Relaxed surfaces of Sc5GaTe4 (I4/m)

Miller indices refer to the conventional cell with roughly a = 9.2 Å, c = 5.8 Å. A slab's termination, or an adsorbate's site, needn't be the most stable one. Unless it was free, the lattice is the bulk crystal's, which may come from another functional.

A (001) slab (4 Ga, 20 Sc and 16 Te atoms), relaxed in r2SCAN:
40
Lattice="9.2447 0 0 0 9.2447 0 0 0 23.6055" pbc="T T F"
Te 6.453 0.887 7.222
Te 0.887 2.792 7.222
Te 8.358 6.453 7.222
Te 2.792 8.358 7.222
Ga 4.622 4.622 7.481
Sc 3.756 2.082 7.643
Sc 7.162 3.756 7.643
Sc 2.082 5.488 7.643
Sc 5.488 7.162 7.643
Sc 0 0 7.85
Sc 6.706 0.875 10.233
Sc 0.875 2.538 10.233
Sc 8.37 6.706 10.233
Sc 2.538 8.37 10.233
Sc 4.622 4.622 10.326
Te 3.762 1.806 10.438
Te 7.439 3.762 10.438
Te 1.806 5.483 10.438
Te 5.483 7.439 10.438
Ga 0 0 10.472
Ga 4.622 4.622 13.134
Te 6.428 0.861 13.167
Te 0.861 2.817 13.167
Te 8.384 6.428 13.167
Te 2.817 8.384 13.167
Sc 0 0 13.279
Sc 3.747 2.084 13.373
Sc 7.161 3.747 13.373
Sc 2.084 5.497 13.373
Sc 5.497 7.161 13.373
Sc 4.622 4.622 15.756
Sc 6.705 0.866 15.963
Sc 0.866 2.54 15.963
Sc 8.379 6.705 15.963
Sc 2.54 8.379 15.963
Ga 0 0 16.124
Te 3.736 1.831 16.384
Te 7.414 3.736 16.384
Te 1.831 5.509 16.384
Te 5.509 7.414 16.384

A (001) slab with Sc2Te8 beyond the crystal's formula (8 Ga, 42 Sc and 40 Te atoms), relaxed in r2SCAN:
90
Lattice="13.0739 0 0 0 13.0739 0 0 0 26.5073" pbc="T T F"
Te 2.657 1.3 7.336
Te 11.663 2.47 7.335
Te 7.837 3.88 7.336
Te 4.067 5.126 7.335
Te 9.007 7.948 7.335
Te 5.237 9.194 7.336
Te 1.411 10.604 7.335
Te 10.417 11.774 7.336
Ga 6.537 0 7.623
Sc 9.007 1.222 7.576
Sc 5.315 2.47 7.576
Sc 7.759 10.604 7.576
Sc 4.067 11.852 7.576
Sc 0 0 7.75
Sc 6.537 6.537 7.75
Sc 11.896 2.467 10.161
Sc 4.07 5.359 10.161
Sc 9.004 7.715 10.161
Sc 1.178 10.607 10.161
Sc 2.403 1.25 10.271
Te 1.348 3.983 10.274
Sc 7.787 4.134 10.271
Te 10.52 5.189 10.274
Te 2.554 7.885 10.274
Sc 5.287 8.94 10.271
Te 11.726 9.091 10.274
Sc 10.671 11.824 10.271
Ga 0 0 10.447
Sc 6.537 0 10.364
Te 9.167 1.36 10.406
Te 5.176 2.63 10.406
Ga 6.537 6.537 10.447
Te 7.897 10.444 10.406
Te 3.907 11.713 10.406
Sc 0 6.537 10.64
Sc 0 0 13.254
Ga 6.537 0 13.254
Sc 8.936 1.186 13.254
Te 2.591 1.37 13.254
Sc 5.351 2.399 13.254
Te 11.716 2.605 13.254
Te 7.907 3.946 13.254
Sc 1.206 4.107 13.254
Te 3.931 5.179 13.254
Sc 10.644 5.331 13.254
Ga 0 6.537 13.254
Sc 6.537 6.537 13.254
Sc 2.43 7.743 13.254
Te 9.142 7.894 13.254
Sc 11.868 8.967 13.254
Te 5.167 9.128 13.254
Te 1.358 10.468 13.254
Sc 7.723 10.675 13.254
Te 10.483 11.704 13.254
Sc 4.138 11.888 13.254
Sc 0 6.537 15.867
Ga 0 0 16.06
Sc 6.537 0 16.144
Te 9.167 1.36 16.101
Te 5.176 2.63 16.101
Ga 6.537 6.537 16.06
Te 7.897 10.444 16.101
Te 3.907 11.713 16.101
Sc 2.403 1.25 16.236
Te 1.348 3.983 16.234
Sc 7.787 4.134 16.236
Te 10.52 5.189 16.234
Te 2.554 7.885 16.234
Sc 5.287 8.94 16.236
Te 11.726 9.091 16.234
Sc 10.671 11.824 16.236
Sc 11.896 2.467 16.347
Sc 4.07 5.359 16.347
Sc 9.004 7.715 16.347
Sc 1.178 10.607 16.347
Sc 0 0 18.758
Sc 6.537 6.537 18.758
Ga 6.537 0 18.884
Sc 9.007 1.222 18.932
Sc 5.315 2.47 18.932
Sc 7.759 10.604 18.932
Sc 4.067 11.852 18.932
Te 2.657 1.3 19.171
Te 11.663 2.47 19.173
Te 7.837 3.88 19.171
Te 4.067 5.126 19.173
Te 9.007 7.948 19.173
Te 5.237 9.194 19.171
Te 1.411 10.604 19.173
Te 10.417 11.774 19.171

A (001) slab with Te2 beyond the crystal's formula (8 Ga, 40 Sc and 34 Te atoms), relaxed in r2SCAN:
82
Lattice="9.2447 0 0 0 18.4894 0 0 0 29.4091" pbc="T T F"
Te 0.441 8.283 8.229
Te 7.442 3.743 10.133
Te 3.661 11.109 10.058
Te 7.4 13.022 10.092
Te 1.836 14.821 10.089
Te 5.506 16.675 10.12
Te 3.757 1.832 10.153
Te 5.494 7.441 10.165
Te 1.883 5.393 10.281
Sc 2.449 8.372 10.332
Sc 8.426 6.769 10.36
Ga 0.005 18.481 10.405
Ga 9.135 9.452 10.526
Sc 6.724 0.863 10.554
Sc 0.869 2.514 10.584
Sc 6.503 10.241 10.587
Sc 0.898 12.002 10.576
Sc 8.356 15.94 10.556
Sc 2.561 17.639 10.571
Sc 4.614 13.872 10.744
Sc 4.664 4.616 10.776
Sc 7.201 3.727 13.148
Sc 3.758 11.347 13.085
Sc 7.124 12.989 13.11
Sc 2.069 14.739 13.114
Sc 5.497 16.409 13.126
Sc 3.758 2.06 13.156
Sc 2.112 5.478 13.221
Te 8.386 6.416 13.247
Sc 5.5 7.148 13.189
Te 2.824 8.377 13.22
Sc 0.01 9.198 13.219
Sc 0.006 18.487 13.245
Te 0.841 12.048 13.347
Te 8.379 15.666 13.348
Te 6.437 0.854 13.352
Te 0.885 2.806 13.385
Ga 4.647 4.608 13.393
Te 6.432 10.089 13.358
Ga 4.607 13.884 13.367
Te 2.816 17.621 13.362
Ga 9.22 9.259 16.017
Te 3.738 11.061 16.024
Te 1.806 14.735 16.047
Ga 0.015 18.472 16.042
Te 3.781 1.819 16.062
Te 7.435 3.778 16.051
Te 7.43 13.013 16.057
Te 5.488 16.69 16.061
Sc 4.612 4.669 16.19
Te 1.798 5.49 16.189
Sc 8.367 6.719 16.22
Te 5.481 7.451 16.162
Sc 2.511 8.389 16.188
Sc 4.616 13.869 16.164
Sc 6.743 0.878 16.299
Sc 0.865 2.52 16.324
Sc 6.666 10.14 16.261
Sc 0.865 11.807 16.253
Sc 8.37 15.948 16.283
Sc 2.553 17.617 16.295
Sc 9.203 9.251 18.633
Sc 0.009 18.484 18.665
Sc 3.724 1.865 18.833
Sc 7.364 3.626 18.822
Sc 3.754 11.353 18.826
Sc 2.061 14.718 18.838
Ga 4.732 4.415 18.883
Sc 7.143 13.004 18.855
Sc 5.511 16.416 18.853
Sc 5.441 7.098 19.049
Ga 4.618 13.875 19.004
Sc 2.173 5.495 19.077
Te 2.739 8.474 19.128
Te 8.373 6.426 19.244
Te 6.467 0.845 19.317
Te 6.425 10.124 19.276
Te 0.865 12.035 19.256
Te 8.361 15.681 19.29
Te 2.787 17.535 19.32
Te 0.961 2.758 19.351
Te 4.181 5.584 21.18

A (001) slab with Sc4Te6 beyond the crystal's formula (8 Ga, 44 Sc and 38 Te atoms), relaxed in r2SCAN:
90
Lattice="9.2447 0 0 0 18.4894 0 0 0 26.5073" pbc="T T F"
Te 0.88 2.875 7.246
Te 2.711 8.056 7.187
Te 1.115 11.847 7.207
Te 6.493 0.944 7.308
Te 8.349 6.43 7.307
Te 6.39 10.007 7.255
Te 2.619 17.753 7.263
Ga 4.623 4.566 7.517
Sc 3.749 1.984 7.627
Sc 5.498 7.119 7.615
Sc 3.591 10.599 7.628
Sc 7.18 3.753 7.654
Sc 2.075 5.381 7.723
Sc 9.229 9.235 7.816
Sc 0.045 0.275 7.853
Sc 0.858 11.803 10.139
Te 7.387 13.054 10.127
Sc 6.717 10.149 10.243
Te 1.844 14.725 10.171
Te 5.534 16.628 10.174
Sc 2.559 17.581 10.153
Sc 6.681 0.833 10.308
Sc 0.863 2.559 10.298
Sc 4.619 4.606 10.327
Sc 8.372 6.703 10.338
Sc 2.548 8.355 10.272
Te 3.752 1.786 10.441
Te 5.484 7.444 10.409
Ga 9.242 9.243 10.449
Te 3.785 11.109 10.352
Te 7.431 3.757 10.463
Te 1.796 5.479 10.503
Sc 8.387 15.906 10.51
Ga 9.241 18.468 10.457
Sc 4.639 13.937 10.767
Ga 4.612 4.614 13.123
Sc 7.177 12.992 13.119
Sc 2.08 14.739 13.135
Te 0.86 2.801 13.205
Te 6.445 10.111 13.23
Sc 3.761 11.322 13.232
Te 0.871 12.052 13.166
Sc 5.487 16.429 13.156
Te 2.805 17.62 13.212
Sc 0 0 13.254
Te 6.439 0.869 13.295
Te 8.374 6.437 13.341
Sc 5.484 7.167 13.276
Te 2.799 8.378 13.277
Sc 0 9.245 13.254
Te 8.385 15.689 13.302
Sc 3.758 2.061 13.351
Sc 7.165 3.75 13.372
Sc 2.067 5.498 13.388
Ga 4.633 13.875 13.384
Sc 4.606 4.553 15.74
Sc 0.858 2.583 15.997
Te 7.449 13.01 16.004
Te 1.813 14.732 16.044
Ga 0.004 0.021 16.05
Ga 0.003 9.247 16.059
Te 3.761 11.045 16.098
Te 5.493 16.703 16.066
Te 5.46 7.38 16.155
Sc 6.697 10.134 16.235
Sc 0.873 11.786 16.169
Sc 4.626 13.883 16.18
Sc 8.382 15.93 16.21
Sc 2.564 17.657 16.2
Te 3.711 1.861 16.333
Te 7.401 3.764 16.336
Sc 2.528 8.341 16.264
Sc 6.686 0.908 16.354
Te 1.857 5.435 16.381
Sc 8.387 6.686 16.369
Sc 0.016 9.254 18.692
Sc 9.199 18.214 18.654
Sc 7.17 13.108 18.784
Sc 5.654 7.89 18.879
Sc 3.747 11.371 18.892
Sc 2.065 14.736 18.854
Sc 5.496 16.506 18.88
Ga 4.622 13.924 18.99
Te 6.626 0.736 19.244
Te 0.895 12.059 19.2
Te 2.752 17.545 19.199
Te 8.13 6.642 19.3
Te 2.854 8.483 19.252
Te 6.533 10.433 19.32
Te 8.365 15.614 19.261

A (001) slab with Sc2Te6 beyond the crystal's formula (8 Ga, 42 Sc and 38 Te atoms), relaxed in r2SCAN:
88
Lattice="13.0739 0 0 0 13.0739 0 0 0 26.5073" pbc="T T F"
Te 5.553 9.174 7.228
Te 2.648 1.297 7.338
Te 11.657 2.453 7.324
Te 7.801 3.982 7.312
Te 3.856 5.155 7.306
Te 1.463 10.588 7.315
Te 10.413 11.778 7.29
Ga 6.475 0.187 7.599
Sc 8.987 1.311 7.588
Sc 5.223 2.588 7.593
Sc 7.716 11.012 7.592
Sc 4.072 11.877 7.569
Sc 6.277 6.373 7.798
Sc 0.018 13.059 7.765
Sc 11.898 2.456 10.177
Sc 4.035 5.369 10.178
Sc 5.343 8.934 10.24
Te 11.683 9.063 10.229
Sc 1.173 10.601 10.168
Sc 2.401 1.244 10.296
Te 1.332 3.974 10.279
Sc 7.776 4.145 10.303
Te 10.512 5.205 10.251
Te 2.566 7.905 10.257
Sc 10.672 11.828 10.278
Sc 6.53 0.035 10.396
Te 9.16 1.379 10.408
Te 5.162 2.637 10.417
Ga 6.549 6.539 10.429
Te 7.936 10.42 10.357
Te 3.924 11.702 10.384
Ga -0.001 13.063 10.444
Sc 9.011 7.659 10.579
Sc 0.011 6.539 10.652
Te 3.934 5.178 13.13
Sc 2.416 7.756 13.241
Sc 11.886 8.961 13.242
Te 5.168 9.129 13.226
Te 1.36 10.475 13.246
Sc 7.724 10.67 13.234
Te 10.486 11.698 13.244
Sc 4.136 11.886 13.244
Sc 0 0 13.254
Ga 6.537 0 13.254
Sc 8.938 1.188 13.263
Te 2.588 1.376 13.263
Sc 5.35 2.404 13.273
Te 11.714 2.599 13.261
Te 7.906 3.945 13.281
Sc 1.188 4.112 13.265
Sc 10.658 5.317 13.267
Ga 0 6.537 13.254
Sc 6.537 6.537 13.254
Te 9.14 7.895 13.378
Sc 4.063 5.415 15.929
Sc 13.063 6.535 15.855
Ga 0.001 0.011 16.064
Te 9.15 1.372 16.123
Ga 6.525 6.535 16.079
Te 7.912 10.437 16.091
Te 3.914 11.695 16.1
Sc 6.544 13.039 16.111
Sc 2.402 1.246 16.23
Te 5.138 2.654 16.151
Sc 5.298 8.929 16.205
Te 11.742 9.1 16.228
Sc 10.673 11.83 16.211
Sc 11.901 2.473 16.339
Te 1.391 4.011 16.279
Sc 7.731 4.14 16.267
Te 10.508 5.169 16.251
Sc 9.039 7.705 16.329
Te 2.562 7.869 16.256
Sc 1.175 10.618 16.33
Sc 13.056 0.014 18.742
Sc 6.797 6.701 18.71
Sc 9.002 1.197 18.938
Sc 5.358 2.062 18.916
Sc 7.851 10.486 18.915
Sc 4.087 11.763 18.919
Ga 6.599 12.887 18.908
Te 2.661 1.296 19.218
Te 11.611 2.486 19.192
Te 9.218 7.919 19.201
Te 5.272 9.092 19.195
Te 1.417 10.621 19.183
Te 10.426 11.777 19.17
Te 7.521 3.9 19.279

A (001) slab with Sc6Te8 beyond the crystal's formula (3 Ga, 21 Sc and 20 Te atoms), relaxed in r2SCAN:
44
Lattice="9.2447 0 0 0 9.2447 0 0 0 26.5073" pbc="T T F"
Te 1.102 2.641 7.248
Te 8.143 6.604 7.248
Te 6.441 1.266 7.279
Te 2.803 7.979 7.279
Sc 3.546 1.39 7.633
Sc 5.699 7.855 7.633
Sc 0 0 7.798
Sc 0.847 2.563 10.196
Sc 8.397 6.681 10.196
Sc 6.712 0.932 10.297
Te 7.395 3.795 10.274
Te 1.85 5.449 10.274
Sc 2.532 8.313 10.297
Ga 0 0 10.445
Te 3.763 1.831 10.382
Te 5.482 7.413 10.382
Sc 4.622 4.622 10.67
Sc 0 0 13.254
Te 6.444 0.865 13.254
Sc 3.742 2.065 13.254
Te 0.865 2.805 13.254
Sc 7.2 3.741 13.254
Ga 4.622 4.622 13.254
Sc 2.044 5.504 13.254
Te 8.38 6.44 13.254
Sc 5.503 7.18 13.254
Te 2.801 8.38 13.254
Sc 4.622 4.622 15.838
Ga 0 0 16.063
Te 3.763 1.831 16.125
Te 5.482 7.413 16.125
Sc 6.712 0.932 16.21
Te 7.395 3.795 16.233
Te 1.85 5.449 16.233
Sc 2.532 8.313 16.21
Sc 0.847 2.563 16.311
Sc 8.397 6.681 16.311
Sc 0 0 18.709
Sc 3.546 1.39 18.875
Sc 5.699 7.855 18.875
Te 6.441 1.266 19.229
Te 2.803 7.979 19.229
Te 1.102 2.641 19.259
Te 8.143 6.604 19.259

A (001) slab with GaSc3Te4 beyond the crystal's formula (8 Ga, 38 Sc and 32 Te atoms), relaxed in r2SCAN:
78
Lattice="9.2447 0 0 0 18.4894 0 0 0 23.6055" pbc="T T F"
Te 6.496 1.036 7.235
Te 0.912 2.812 7.248
Te 6.459 10.105 7.239
Te 0.896 12.012 7.244
Te 8.412 15.65 7.242
Te 2.745 17.631 7.248
Te 8.372 6.476 7.311
Te 2.801 8.36 7.264
Ga 4.626 4.633 7.53
Sc 3.779 2.041 7.624
Sc 3.775 11.341 7.608
Sc 7.187 12.989 7.627
Ga 4.608 13.833 7.552
Sc 2.023 14.767 7.6
Sc 7.196 3.799 7.657
Sc 2.089 5.479 7.669
Sc 5.487 7.166 7.674
Sc 9.241 18.454 7.779
Sc 0 9.25 7.863
Sc 6.673 0.831 10.194
Sc 0.874 2.545 10.242
Sc 6.702 10.112 10.248
Sc 8.335 15.946 10.17
Sc 2.571 17.622 10.178
Sc 2.547 8.373 10.264
Sc 0.868 11.781 10.26
Sc 4.617 13.877 10.315
Te 5.488 16.669 10.263
Te 3.757 1.818 10.43
Sc 4.63 4.63 10.357
Sc 8.375 6.69 10.378
Te 3.756 11.047 10.422
Te 7.436 12.994 10.428
Te 1.793 14.737 10.412
Ga -0.001 18.485 10.423
Te 7.439 3.748 10.466
Te 1.81 5.489 10.475
Te 5.492 7.44 10.48
Ga 0.003 9.24 10.479
Te 6.428 0.874 13.139
Ga 4.62 13.872 13.126
Te 8.375 15.672 13.126
Te 2.812 17.622 13.13
Te 0.866 2.805 13.175
Ga 4.623 4.627 13.182
Te 2.829 8.374 13.193
Te 6.431 10.118 13.177
Te 0.866 12.065 13.184
Sc 5.492 16.422 13.227
Sc 9.237 18.482 13.248
Te 8.379 6.443 13.343
Sc 0.005 9.235 13.291
Sc 3.755 11.33 13.345
Sc 2.076 14.738 13.342
Sc 3.748 2.078 13.363
Sc 7.194 3.791 13.411
Sc 2.052 5.49 13.428
Sc 5.532 7.165 13.435
Sc 7.165 13 13.357
Sc 4.623 13.861 15.742
Sc 4.626 4.658 15.826
Sc 6.671 0.823 15.949
Sc 8.38 15.946 15.932
Sc 2.533 17.632 15.937
Sc 0.844 2.582 15.982
Sc 2.6 8.344 16.005
Sc 6.68 10.122 15.979
Sc 0.847 11.77 15.997
Ga 0.015 9.278 16.054
Ga 9.241 18.479 16.076
Te 1.821 14.751 16.341
Te 5.495 16.636 16.295
Te 3.71 1.81 16.357
Te 7.371 3.586 16.37
Te 1.877 5.48 16.357
Te 5.455 7.462 16.364
Te 3.726 11.099 16.361
Te 7.408 13.006 16.366

A (001) slab with Sc4Te6 beyond the crystal's formula (3 Ga, 19 Sc and 18 Te atoms), relaxed in r2SCAN:
40
Lattice="9.2447 0 0 0 9.2447 0 0 0 26.5073" pbc="T T F"
Te 0.903 2.758 7.276
Te 8.031 6.843 7.338
Te 2.796 7.891 7.264
Sc 1.204 5.572 7.606
Sc 0.353 9.213 7.789
Te 3.817 1.84 10.209
Sc 0.889 2.557 10.213
Te 7.392 3.725 10.224
Sc 2.601 8.363 10.19
Sc 8.292 6.723 10.294
Te 5.476 7.425 10.325
Ga 0.002 0.013 10.431
Te 1.818 5.462 10.373
Sc 6.671 0.88 10.568
Sc 4.675 4.609 10.659
Te 2.804 8.379 13.127
Sc 3.746 2.063 13.21
Te 0.864 2.802 13.227
Sc 7.184 3.768 13.183
Sc 0 0 13.254
Ga 4.622 4.622 13.254
Sc 2.06 5.476 13.324
Te 8.38 6.443 13.281
Sc 5.499 7.181 13.297
Te 6.441 0.866 13.38
Sc 4.569 4.635 15.848
Sc 2.574 8.365 15.939
Te 7.426 3.782 16.135
Ga 9.243 9.231 16.077
Te 3.769 1.82 16.182
Sc 0.953 2.522 16.213
Sc 6.643 0.882 16.317
Te 1.852 5.52 16.284
Sc 8.355 6.688 16.294
Te 5.428 7.404 16.299
Sc 8.892 0.031 18.719
Sc 8.041 3.673 18.902
Te 6.448 1.354 19.244
Te 1.214 2.401 19.17
Te 8.342 6.487 19.231

A (001) slab with GaSc3Te6 beyond the crystal's formula (8 Ga, 38 Sc and 34 Te atoms), relaxed in r2SCAN:
80
Lattice="13.0739 0 0 0 13.0739 0 0 0 29.4091" pbc="T T F"
Te 5.554 6.881 8.26
Te 5.23 2.61 10.132
Te 10.421 5.281 10.137
Te 11.767 9.154 10.138
Te 3.96 11.718 10.136
Te 9.143 1.272 10.152
Te 1.461 3.995 10.172
Te 7.872 10.449 10.211
Sc 4.133 5.391 10.338
Te 2.477 7.968 10.292
Sc 5.341 8.859 10.379
Ga 0.014 0.007 10.471
Sc 2.449 1.214 10.528
Sc 1.188 10.734 10.547
Sc 7.862 3.923 10.563
Ga 6.709 6.451 10.58
Sc 9.108 7.809 10.592
Sc 10.654 11.857 10.557
Sc 6.567 0.012 10.728
Sc 13.045 6.482 10.726
Sc 8.993 1.202 13.111
Sc 5.372 2.399 13.144
Sc 1.154 4.106 13.123
Sc 10.649 5.286 13.1
Sc 11.866 8.96 13.15
Sc 4.124 11.907 13.146
Sc 13.072 0.01 13.244
Te 11.72 2.594 13.18
Te 3.919 5.157 13.242
Sc 6.486 6.557 13.25
Sc 2.375 7.714 13.212
Te 2.61 1.391 13.334
Te 7.904 3.947 13.347
Te 5.145 9.151 13.277
Sc 7.728 10.648 13.265
Ga 13.052 6.53 13.354
Te 9.124 7.894 13.379
Te 1.372 10.47 13.354
Te 10.466 11.691 13.361
Ga 6.554 13.068 13.354
Te 9.144 1.383 16.048
Te 10.487 5.18 16.03
Ga 13.057 0.006 16.055
Sc 11.883 2.426 16.144
Te 5.165 2.604 16.055
Te 1.392 3.923 16.133
Ga 6.559 6.544 16.055
Te 11.707 9.127 16.063
Te 3.927 11.683 16.076
Sc 4.162 5.36 16.197
Sc 0.051 6.517 16.16
Te 2.618 7.917 16.167
Te 7.891 10.48 16.23
Sc 6.538 13.064 16.165
Sc 2.413 1.167 16.263
Sc 7.745 4.114 16.259
Sc 8.962 7.788 16.309
Sc 5.383 8.968 16.286
Sc 1.165 10.675 16.266
Sc 10.618 11.872 16.298
Sc 6.566 6.592 18.683
Sc 13.044 13.062 18.681
Sc 10.503 5.265 18.817
Ga 12.902 6.623 18.829
Sc 11.749 9.151 18.846
Sc 8.957 1.217 18.852
Sc 5.349 2.34 18.862
Sc 4.088 11.86 18.881
Ga 6.523 13.067 18.938
Sc 1.196 4.215 19.03
Te 4.06 5.106 19.117
Sc 2.404 7.683 19.071
Te 11.739 2.625 19.198
Te 5.076 9.079 19.237
Te 2.577 1.356 19.273
Te 7.844 3.92 19.271
Te 9.19 7.793 19.272
Te 1.307 10.464 19.277
Te 10.468 11.802 19.257
Te 0.983 6.193 21.149

A (001) slab with N added as an adsorbate (3 Ga, 1 N, 15 Sc and 12 Te atoms), relaxed in RPBE with the first 20 atoms held:
31
Lattice="9.3607 0 0 0 9.3607 0 0 0 20.7703" pbc="T T F"
Te 3.781 1.854 5.99
Te 7.507 3.781 5.99
Te 1.854 5.579 5.99
Te 5.579 7.507 5.99
Ga 0 0 6.203
Sc 6.781 0.883 6.338
Sc 0.883 2.579 6.338
Sc 8.478 6.781 6.338
Sc 2.579 8.478 6.338
Sc 4.68 4.68 6.507
Sc 0 0 9.135
Te 6.474 0.853 9.135
Sc 3.772 2.12 9.135
Te 0.853 2.887 9.135
Sc 7.241 3.772 9.135
Ga 4.68 4.68 9.135
Sc 2.12 5.589 9.135
Te 8.508 6.474 9.135
Sc 5.589 7.241 9.135
Te 2.887 8.508 9.135
Sc 4.745 4.649 11.76
Sc 6.535 1.003 11.926
Sc 0.889 2.769 11.917
Ga 9.141 0.331 12.08
Sc 8.601 6.975 12.117
Sc 2.271 8.478 12.124
Te 1.992 5.463 12.177
Te 5.583 7.528 12.23
Te 3.691 1.861 12.29
Te 7.51 3.842 12.278
N 0.561 8.114 12.996

A (001) slab with N added as an adsorbate (3 Ga, 1 N, 15 Sc and 12 Te atoms), relaxed in RPBE with the first 20 atoms held:
31
Lattice="9.3607 0 0 0 9.3607 0 0 0 20.7703" pbc="T T F"
Te 3.781 1.854 5.99
Te 7.507 3.781 5.99
Te 1.854 5.579 5.99
Te 5.579 7.507 5.99
Ga 0 0 6.203
Sc 6.781 0.883 6.338
Sc 0.883 2.579 6.338
Sc 8.478 6.781 6.338
Sc 2.579 8.478 6.338
Sc 4.68 4.68 6.507
Sc 0 0 9.135
Te 6.474 0.853 9.135
Sc 3.772 2.12 9.135
Te 0.853 2.887 9.135
Sc 7.241 3.772 9.135
Ga 4.68 4.68 9.135
Sc 2.12 5.589 9.135
Te 8.508 6.474 9.135
Sc 5.589 7.241 9.135
Te 2.887 8.508 9.135
N 2.104 6.059 11.186
Sc 2.56 8.068 11.84
Sc 6.715 0.63 11.948
Sc 3.601 4.84 11.893
Sc 0.262 5.826 12.003
Te 3.781 1.677 12.088
Sc 0.788 2.104 12.117
Te 7.508 3.501 12.121
Ga 9.3 8.859 12.063
Te 5.428 7.269 12.203
Te 1.633 4.275 14.002

A (001) slab (3 Ga, 15 Sc and 12 Te atoms), relaxed in RPBE with the first 20 atoms held:
30
Lattice="9.3607 0 0 0 9.3607 0 0 0 20.7703" pbc="T T F"
Te 3.781 1.854 5.99
Te 7.507 3.781 5.99
Te 1.854 5.579 5.99
Te 5.579 7.507 5.99
Ga 0 0 6.203
Sc 6.781 0.883 6.338
Sc 0.883 2.579 6.338
Sc 8.478 6.781 6.338
Sc 2.579 8.478 6.338
Sc 4.68 4.68 6.507
Sc 0 0 9.135
Te 6.474 0.853 9.135
Sc 3.772 2.12 9.135
Te 0.853 2.887 9.135
Sc 7.241 3.772 9.135
Ga 4.68 4.68 9.135
Sc 2.12 5.589 9.135
Te 8.508 6.474 9.135
Sc 5.589 7.241 9.135
Te 2.887 8.508 9.135
Sc 4.682 4.68 11.762
Sc 6.784 0.884 11.932
Sc 0.884 2.578 11.932
Sc 8.477 6.783 11.932
Sc 2.579 8.476 11.932
Ga 0.001 0 12.071
Te 3.782 1.853 12.277
Te 7.508 3.782 12.277
Te 1.854 5.579 12.278
Te 5.58 7.508 12.277

A (001) slab with H added as an adsorbate (3 Ga, 1 H, 15 Sc and 12 Te atoms), relaxed in RPBE with the first 20 atoms held:
31
Lattice="9.3607 0 0 0 9.3607 0 0 0 20.7703" pbc="T T F"
Te 3.781 1.854 5.99
Te 7.507 3.781 5.99
Te 1.854 5.579 5.99
Te 5.579 7.507 5.99
Ga 0 0 6.203
Sc 6.781 0.883 6.338
Sc 0.883 2.579 6.338
Sc 8.478 6.781 6.338
Sc 2.579 8.478 6.338
Sc 4.68 4.68 6.507
Sc 0 0 9.135
Te 6.474 0.853 9.135
Sc 3.772 2.12 9.135
Te 0.853 2.887 9.135
Sc 7.241 3.772 9.135
Ga 4.68 4.68 9.135
Sc 2.12 5.589 9.135
Te 8.508 6.474 9.135
Sc 5.589 7.241 9.135
Te 2.887 8.508 9.135
Sc 4.672 4.656 11.759
Sc 6.9 0.82 11.936
Sc 0.956 2.737 11.93
Sc 8.512 6.926 11.938
Sc 2.728 8.451 11.925
Ga 0.217 0.12 12.02
Te 3.845 1.85 12.279
Te 7.53 3.789 12.254
Te 1.862 5.629 12.295
Te 5.575 7.459 12.263
H 8.184 8.79 12.869

A (001) slab with H added as an adsorbate (3 Ga, 1 H, 15 Sc and 12 Te atoms), relaxed in RPBE with the first 20 atoms held:
31
Lattice="9.3607 0 0 0 9.3607 0 0 0 20.7703" pbc="T T F"
Te 3.781 1.854 5.99
Te 7.507 3.781 5.99
Te 1.854 5.579 5.99
Te 5.579 7.507 5.99
Ga 0 0 6.203
Sc 6.781 0.883 6.338
Sc 0.883 2.579 6.338
Sc 8.478 6.781 6.338
Sc 2.579 8.478 6.338
Sc 4.68 4.68 6.507
Sc 0 0 9.135
Te 6.474 0.853 9.135
Sc 3.772 2.12 9.135
Te 0.853 2.887 9.135
Sc 7.241 3.772 9.135
Ga 4.68 4.68 9.135
Sc 2.12 5.589 9.135
Te 8.508 6.474 9.135
Sc 5.589 7.241 9.135
Te 2.887 8.508 9.135
Sc 4.679 4.69 11.765
Sc 6.755 0.88 11.934
Sc 0.86 2.575 11.943
Sc 8.474 6.769 11.938
Ga 9.319 0.004 12.021
Te 3.784 1.892 12.232
Te 1.837 5.532 12.229
Te 5.609 7.498 12.235
Sc 2.609 8.468 12.19
Te 7.5 3.778 12.264
H 2.825 8.396 14.002

A (001) slab with OH added as an adsorbate (3 Ga, 1 H, 1 O, 15 Sc and 12 Te atoms), relaxed in RPBE with the first 20 atoms held:
32
Lattice="9.3607 0 0 0 9.3607 0 0 0 20.7703" pbc="T T F"
Te 3.781 1.854 5.99
Te 7.507 3.781 5.99
Te 1.854 5.579 5.99
Te 5.579 7.507 5.99
Ga 0 0 6.203
Sc 6.781 0.883 6.338
Sc 0.883 2.579 6.338
Sc 8.478 6.781 6.338
Sc 2.579 8.478 6.338
Sc 4.68 4.68 6.507
Sc 0 0 9.135
Te 6.474 0.853 9.135
Sc 3.772 2.12 9.135
Te 0.853 2.887 9.135
Sc 7.241 3.772 9.135
Ga 4.68 4.68 9.135
Sc 2.12 5.589 9.135
Te 8.508 6.474 9.135
Sc 5.589 7.241 9.135
Te 2.887 8.508 9.135
Sc 4.678 4.691 11.762
Sc 6.764 0.881 11.936
Sc 0.844 2.569 11.937
Sc 8.466 6.766 11.934
Ga 9.314 0 12.045
Te 3.78 1.892 12.201
Te 1.831 5.523 12.199
Te 5.606 7.497 12.229
Te 7.494 3.779 12.276
Sc 2.576 8.474 12.529
O 2.641 8.449 14.402
H 2.101 8.641 15.178

A (001) slab with OH added as an adsorbate (3 Ga, 1 H, 1 O, 15 Sc and 12 Te atoms), relaxed in RPBE with the first 20 atoms held:
32
Lattice="9.3607 0 0 0 9.3607 0 0 0 20.7703" pbc="T T F"
Te 3.781 1.854 5.99
Te 7.507 3.781 5.99
Te 1.854 5.579 5.99
Te 5.579 7.507 5.99
Ga 0 0 6.203
Sc 6.781 0.883 6.338
Sc 0.883 2.579 6.338
Sc 8.478 6.781 6.338
Sc 2.579 8.478 6.338
Sc 4.68 4.68 6.507
Sc 0 0 9.135
Te 6.474 0.853 9.135
Sc 3.772 2.12 9.135
Te 0.853 2.887 9.135
Sc 7.241 3.772 9.135
Ga 4.68 4.68 9.135
Sc 2.12 5.589 9.135
Te 8.508 6.474 9.135
Sc 5.589 7.241 9.135
Te 2.887 8.508 9.135
Ga 9.12 0.364 11.808
Sc 4.746 4.652 11.759
Sc 6.555 1.014 11.923
Sc 0.855 2.751 11.921
Te 1.972 5.497 12.127
Sc 8.609 7.026 12.107
Sc 2.218 8.517 12.129
Te 5.597 7.532 12.238
Te 3.673 1.839 12.301
Te 7.518 3.889 12.292
O 0.672 7.864 13.539
H 0.277 8.635 13.99
